Relaxed surfaces of Ta5Ni2C5 (I4/mmm)

Miller indices refer to the conventional cell with roughly a = 3.1 Å, c = 27.6 Å. A slab's termination, or an adsorbate's site, needn't be the most stable one. Unless it was free, the lattice is the bulk crystal's, which may come from another functional.

A (001) slab (5 C, 2 Ni and 5 Ta atoms), relaxed in r2SCAN with the first 4 atoms held:
12
Lattice="3.1328 0 0 0 3.1328 0 0 0 26.3371" pbc="T T F"
C 1.566 1.566 11.841
Ta 0 0 11.969
Ni 1.566 1.566 13.702
Ni 0 0 14.866
C 1.566 1.566 7.378
Ta 0 0 7.579
C 0 0 9.707
Ta 1.566 1.566 9.712
Ta 1.566 1.566 16.486
C 0 0 16.758
Ta 0 0 18.749
C 1.566 1.566 18.873

A (110) slab (25 C, 10 Ni and 25 Ta atoms), relaxed in r2SCAN:
60
Lattice="4.4304 0 0 -2.2152 13.6682 0 0 0 23.7608" pbc="T T F"
C 2.215 0 7.325
C 0 2.239 7.395
C 2.216 4.373 7.359
C 0 9.296 7.359
C 2.215 11.429 7.395
Ta 0 0 7.559
Ta 2.215 2.22 7.568
Ta 0 4.365 7.586
Ta 2.215 9.304 7.586
Ta 0 11.448 7.568
Ni 2.215 6.191 7.664
Ni 0 7.477 7.664
C 0 4.368 9.643
C 2.215 9.3 9.643
C 0 0 9.656
Ta 2.215 0 9.678
Ta 0 2.181 9.693
C 2.216 2.272 9.653
Ta 2.215 4.55 9.708
Ni 0 6.248 9.721
Ni 2.215 7.421 9.721
Ta 0 9.118 9.708
C -0.001 11.396 9.653
Ta 2.215 11.487 9.693
Ta 0 0 11.88
C 2.215 0 11.88
Ta 2.216 2.226 11.88
C 0.001 2.28 11.88
C 2.215 4.384 11.88
Ta 0 4.486 11.88
Ni 2.215 6.246 11.88
Ni 0 7.423 11.88
Ta 2.215 9.183 11.88
C 0 9.284 11.88
Ta -0.001 11.442 11.88
C 2.215 11.388 11.88
Ni 0 6.248 14.039
Ni 2.215 7.421 14.039
C 0 0 14.105
Ta 2.215 0 14.083
Ta 0 2.181 14.067
C 2.216 2.272 14.108
C 0 4.368 14.118
Ta 2.215 4.55 14.052
Ta 0 9.118 14.052
C 2.215 9.3 14.118
C -0.001 11.396 14.108
Ta 2.215 11.487 14.067
Ni 2.215 6.191 16.097
Ni 0 7.477 16.097
Ta 0 0 16.202
Ta 2.215 2.22 16.193
Ta 0 4.365 16.175
Ta 2.215 9.304 16.175
Ta 0 11.448 16.193
C 2.215 0 16.436
C 0 2.239 16.366
C 2.216 4.373 16.402
C 0 9.296 16.402
C 2.215 11.429 16.366
